Relaxed surfaces of Tm3In4Ni2 (P-6)

Miller indices refer to the conventional cell with roughly a = 7.6 Å, c = 3.8 Å. A slab's termination, or an adsorbate's site, needn't be the most stable one. Unless it was free, the lattice is the bulk crystal's, which may come from another functional.

A (10-10) slab (8 In, 4 Ni and 6 Tm atoms), relaxed in RPBE with the first 7 atoms held:
18
Lattice="3.7637 0 0 0 7.8141 0 0 0 27.1426" pbc="T T F"
In 0 0.979 11.037
Tm 1.882 3.141 12.472
Ni 1.882 0 12.725
In 0 5.863 12.722
In 0 0.973 14.417
In 0 3.907 14.981
Tm 1.882 6.463 15.572
In 0 4.893 7.706
In 0 0.101 7.895
Tm 1.882 2.563 8.9
Tm 1.882 6.099 10.098
Ni 0 3.921 10.535
Tm 1.882 2.123 16.964
Ni 0 7.767 17.257
In 0 4.88 17.841
Tm 1.882 7.118 19.136
Ni 1.882 3.629 19.186
In 0 1.841 19.733

A (10-10) slab (8 In, 4 Ni and 6 Tm atoms), relaxed in RPBE with the first 12 atoms held:
18
Lattice="3.7637 0 0 0 7.8141 0 0 0 27.1426" pbc="T T F"
In 0 1.841 6.16
Ni 1.882 3.629 6.706
Tm 1.882 7.118 6.756
In 0 4.88 8.052
Ni 0 7.767 8.636
Tm 1.882 2.123 8.928
Tm 1.882 6.463 10.32
In 0 3.907 10.911
In 0 0.973 11.475
Ni 1.882 0 13.167
In 0 5.863 13.171
Tm 1.882 3.141 13.421
In 0 0.933 14.897
Ni 0 3.902 15.363
Tm 1.882 6.073 15.802
Tm 1.882 2.542 17
In 0 0.078 18.028
In 0 4.869 18.193

A (10-10) slab with H added as an adsorbate (1 H, 16 In, 8 Ni and 12 Tm atoms), relaxed in RPBE with the first 24 atoms held:
37
Lattice="7.5274 0 0 0 7.8141 0 0 0 27.1426" pbc="T T F"
In 0 4.893 6.456
In 3.764 4.893 6.456
In 0 0.101 6.645
In 3.764 0.101 6.645
Tm 1.882 2.563 7.65
Tm 5.646 2.563 7.65
Tm 1.882 6.099 8.848
Tm 5.646 6.099 8.848
Ni 0 3.921 9.285
Ni 3.764 3.921 9.285
In 0 0.979 9.787
In 3.764 0.979 9.787
Tm 1.882 3.141 11.222
Tm 5.646 3.141 11.222
Ni 1.882 0 11.475
Ni 5.646 0 11.475
In 0 5.863 11.472
In 3.764 5.863 11.472
In 0 0.973 13.167
In 3.764 0.973 13.167
In 0 3.907 13.731
In 3.764 3.907 13.731
Tm 1.882 6.463 14.322
Tm 5.646 6.463 14.322
Tm 1.921 2.088 15.708
Tm 5.606 2.088 15.708
Ni 3.764 7.742 16.008
Ni 0 7.804 15.964
In 0 4.783 16.627
In 3.764 4.995 16.555
Ni 2.098 3.579 17.922
Ni 5.43 3.579 17.922
Tm 1.748 7.094 17.981
Tm 5.779 7.094 17.981
In 0 2.053 18.325
In 3.764 1.664 18.583
H 0 7.001 19.232

A (10-10) slab with H added as an adsorbate (1 H, 16 In, 8 Ni and 12 Tm atoms), relaxed in RPBE with the first 24 atoms held:
37
Lattice="7.5274 0 0 0 7.8141 0 0 0 27.1426" pbc="T T F"
In 0 4.893 6.456
In 3.764 4.893 6.456
In 0 0.101 6.645
In 3.764 0.101 6.645
Tm 1.882 2.563 7.65
Tm 5.646 2.563 7.65
Tm 1.882 6.099 8.848
Tm 5.646 6.099 8.848
Ni 0 3.921 9.285
Ni 3.764 3.921 9.285
In 0 0.979 9.787
In 3.764 0.979 9.787
Tm 1.882 3.141 11.222
Tm 5.646 3.141 11.222
Ni 1.882 0 11.475
Ni 5.646 0 11.475
In 0 5.863 11.472
In 3.764 5.863 11.472
In 0 0.973 13.167
In 3.764 0.973 13.167
In 0 3.907 13.731
In 3.764 3.907 13.731
Tm 1.882 6.463 14.322
Tm 5.646 6.463 14.322
Tm 1.882 2.125 15.67
Tm 5.646 2.107 15.71
Ni 0.03 7.766 16.036
Ni 3.734 7.766 16.036
In 3.784 4.863 16.572
In 7.507 4.863 16.572
Ni 5.646 3.563 17.931
Tm 5.646 7.209 17.86
Tm 1.882 6.999 17.981
Ni 1.882 3.994 18.164
In 0.14 1.951 18.414
In 3.624 1.951 18.414
H 1.882 5.206 19.228

A (10-10) slab with H added as an adsorbate (1 H, 16 In, 8 Ni and 12 Tm atoms), relaxed in RPBE with the first 24 atoms held:
37
Lattice="7.5274 0 0 0 7.8141 0 0 0 27.1426" pbc="T T F"
In 0 1.841 6.16
In 3.764 1.841 6.16
Ni 1.882 3.629 6.706
Ni 5.646 3.629 6.706
Tm 1.882 7.118 6.756
Tm 5.646 7.118 6.756
In 0 4.88 8.052
In 3.764 4.88 8.052
Ni 0 7.767 8.636
Ni 3.764 7.767 8.636
Tm 1.882 2.123 8.928
Tm 5.646 2.123 8.928
Tm 1.882 6.463 10.32
Tm 5.646 6.463 10.32
In 0 3.907 10.911
In 3.764 3.907 10.911
In 0 0.973 11.475
In 3.764 0.973 11.475
Ni 1.882 0 13.167
Ni 5.646 0 13.167
In 0 5.863 13.171
In 3.764 5.863 13.171
Tm 1.882 3.141 13.421
Tm 5.646 3.141 13.421
In 0.05 0.94 14.919
In 3.713 0.94 14.919
Ni 3.826 3.905 15.353
Ni 7.465 3.905 15.353
Tm 5.646 6.164 15.704
Tm 1.882 5.973 15.912
Tm 5.646 2.465 16.984
Tm 1.882 2.633 17.058
H 1.882 4.656 17.921
In 0.025 0.087 18.045
In 3.739 0.087 18.045
In 4.025 4.876 18.19
In 7.266 4.876 18.19

A (10-10) slab with N added as an adsorbate (16 In, 1 N, 8 Ni and 12 Tm atoms), relaxed in RPBE with the first 24 atoms held:
37
Lattice="7.5274 0 0 0 7.8141 0 0 0 27.1426" pbc="T T F"
In 0 4.893 6.456
In 3.764 4.893 6.456
In 0 0.101 6.645
In 3.764 0.101 6.645
Tm 1.882 2.563 7.65
Tm 5.646 2.563 7.65
Tm 1.882 6.099 8.848
Tm 5.646 6.099 8.848
Ni 0 3.921 9.285
Ni 3.764 3.921 9.285
In 0 0.979 9.787
In 3.764 0.979 9.787
Tm 1.882 3.141 11.222
Tm 5.646 3.141 11.222
Ni 1.882 0 11.475
Ni 5.646 0 11.475
In 0 5.863 11.472
In 3.764 5.863 11.472
In 0 0.973 13.167
In 3.764 0.973 13.167
In 0 3.907 13.731
In 3.764 3.907 13.731
Tm 1.882 6.463 14.322
Tm 5.646 6.463 14.322
Tm 1.87 2.078 15.716
Tm 5.657 2.078 15.716
Ni 0 7.736 15.842
Ni 3.764 7.776 16.044
In 0 4.916 16.5
In 3.764 4.872 16.625
Ni 1.791 3.628 17.914
Ni 5.737 3.628 17.914
Tm 1.748 7.024 18.091
Tm 5.779 7.024 18.091
In 3.764 1.897 18.34
In 0 1.895 18.658
N 0 7.584 19.102

A (10-10) slab with N added as an adsorbate (16 In, 1 N, 8 Ni and 12 Tm atoms), relaxed in RPBE with the first 24 atoms held:
37
Lattice="7.5274 0 0 0 7.8141 0 0 0 27.1426" pbc="T T F"
In 0 1.841 6.16
In 3.764 1.841 6.16
Ni 1.882 3.629 6.706
Ni 5.646 3.629 6.706
Tm 1.882 7.118 6.756
Tm 5.646 7.118 6.756
In 0 4.88 8.052
In 3.764 4.88 8.052
Ni 0 7.767 8.636
Ni 3.764 7.767 8.636
Tm 1.882 2.123 8.928
Tm 5.646 2.123 8.928
Tm 1.882 6.463 10.32
Tm 5.646 6.463 10.32
In 0 3.907 10.911
In 3.764 3.907 10.911
In 0 0.973 11.475
In 3.764 0.973 11.475
Ni 1.882 0 13.167
Ni 5.646 0 13.167
In 0 5.863 13.171
In 3.764 5.863 13.171
Tm 1.882 3.141 13.421
Tm 5.646 3.141 13.421
In 3.773 1.009 14.991
In 7.514 0.987 14.979
Ni 7.516 3.867 15.079
Ni 3.784 4.015 15.442
Tm 1.761 6.085 15.807
Tm 5.828 6.074 16.019
N 7.489 4.6 16.888
Tm 1.731 3.022 17.118
Tm 5.811 2.967 17.153
In 3.576 0.362 18.038
In 0.14 0.481 18.207
In 3.755 5.175 18.25
In 0.704 5.499 19.058

A (10-10) slab with N added as an adsorbate (16 In, 1 N, 8 Ni and 12 Tm atoms), relaxed in RPBE with the first 24 atoms held:
37
Lattice="7.5274 0 0 0 7.8141 0 0 0 27.1426" pbc="T T F"
In 0 4.893 6.456
In 3.764 4.893 6.456
In 0 0.101 6.645
In 3.764 0.101 6.645
Tm 1.882 2.563 7.65
Tm 5.646 2.563 7.65
Tm 1.882 6.099 8.848
Tm 5.646 6.099 8.848
Ni 0 3.921 9.285
Ni 3.764 3.921 9.285
In 0 0.979 9.787
In 3.764 0.979 9.787
Tm 1.882 3.141 11.222
Tm 5.646 3.141 11.222
Ni 1.882 0 11.475
Ni 5.646 0 11.475
In 0 5.863 11.472
In 3.764 5.863 11.472
In 0 0.973 13.167
In 3.764 0.973 13.167
In 0 3.907 13.731
In 3.764 3.907 13.731
Tm 1.882 6.463 14.322
Tm 5.646 6.463 14.322
Ni 0 7.644 15.64
Tm 1.715 2.241 15.879
Tm 5.812 2.241 15.879
Ni 3.764 0.125 16.146
In 0 5.072 16.582
In 3.764 5.088 16.735
N 0 1.088 17.104
Tm 1.676 7.53 17.906
Tm 5.851 7.53 17.906
Ni 1.75 3.89 18.082
Ni 5.777 3.89 18.082
In 3.764 2.233 18.41
In 0 2.254 19.279

A (10-10) slab (16 In, 8 Ni and 12 Tm atoms), relaxed in RPBE with the first 24 atoms held:
36
Lattice="7.5274 0 0 0 7.8141 0 0 0 27.1426" pbc="T T F"
In 0 4.893 6.456
In 3.764 4.893 6.456
In 0 0.101 6.645
In 3.764 0.101 6.645
Tm 1.882 2.563 7.65
Tm 5.646 2.563 7.65
Tm 1.882 6.099 8.848
Tm 5.646 6.099 8.848
Ni 0 3.921 9.285
Ni 3.764 3.921 9.285
In 0 0.979 9.787
In 3.764 0.979 9.787
Tm 1.882 3.141 11.222
Tm 5.646 3.141 11.222
Ni 1.882 0 11.475
Ni 5.646 0 11.475
In 0 5.863 11.472
In 3.764 5.863 11.472
In 0 0.973 13.167
In 3.764 0.973 13.167
In 0 3.907 13.731
In 3.764 3.907 13.731
Tm 1.882 6.463 14.322
Tm 5.646 6.463 14.322
Tm 1.846 2.114 15.721
Tm 5.681 2.114 15.721
Ni 0 7.753 15.977
Ni 3.764 7.779 16.028
In 0 4.933 16.528
In 3.764 4.811 16.677
Ni 1.703 3.596 17.931
Ni 5.825 3.596 17.931
Tm 1.855 7.124 17.881
Tm 5.672 7.124 17.881
In 3.764 1.962 18.359
In 0 1.718 18.696
